Relaxed point defects in Hf3N4 (Fd-3m)

Each is one defect in a periodic cell, named by the atoms that it adds and removes. Nearby atoms may have rearranged, and its site needn't be the most stable one. Unless it was free, the lattice is the bulk crystal's, which may come from another functional.

One interstitial He atom (HeHf24N32), relaxed in r2SCAN with the lattice free:
57
Lattice="-9.0516 -0.0154 0.0154 0.0154 9.0516 -0.0154 0.0154 0.0154 -9.0516" pbc="T T T"
Hf -4.504 0.014 -9.021
N -2.309 0.091 -8.964
N -4.428 2.209 -8.964
Hf -2.231 2.287 -9.04
N -6.817 4.614 -8.972
N -8.94 6.738 -8.972
Hf -6.749 6.805 -9.04
Hf -7.896 1.145 -7.894
Hf -3.357 5.674 -7.909
N -2.293 2.225 -6.857
N -8.922 4.632 -6.867
Hf -2.239 0.021 -6.772
N -4.428 0.09 -6.834
Hf -4.497 2.279 -6.772
Hf -6.745 4.544 -6.779
N -6.817 6.737 -6.849
Hf -9.01 6.809 -6.779
N -6.689 2.35 -6.703
N -4.559 4.469 -6.703
N -2.153 6.88 -6.718
N -0.034 9.011 -6.719
Hf -1.059 3.459 -5.694
Hf -5.618 7.936 -5.648
N -4.582 2.334 -4.568
N -6.689 4.468 -4.584
N -0.035 6.881 -4.6
N -2.169 8.988 -4.584
Hf -9.033 0.006 -4.499
Hf -6.765 2.271 -4.506
He -2.239 2.279 -4.515
Hf -4.497 4.537 -4.514
N -2.293 4.622 -4.46
Hf -2.231 6.805 -4.521
N -6.84 0.075 -4.428
N -8.948 2.21 -4.444
N -4.427 6.73 -4.443
Hf -7.896 5.659 -3.38
Hf -3.419 1.099 -3.335
N -8.97 0.074 -2.309
N -6.84 2.193 -2.31
Hf -2.239 4.537 -2.256
N -4.428 4.6 -2.324
N -2.31 6.729 -2.326
Hf -6.785 -0.001 -2.234
Hf -9.033 2.264 -2.241
N -2.185 2.333 -2.171
N -0.049 4.469 -2.194
Hf -4.504 6.785 -2.249
N -6.697 6.857 -2.179
N -4.591 8.963 -2.161
Hf -5.634 3.398 -1.119
Hf -1.105 7.936 -1.135
N -0.05 2.35 -0.064
N -2.168 4.468 -0.064
N -4.573 6.858 -0.056
N -6.697 8.981 -0.056
Hf -9.025 4.529 0.007
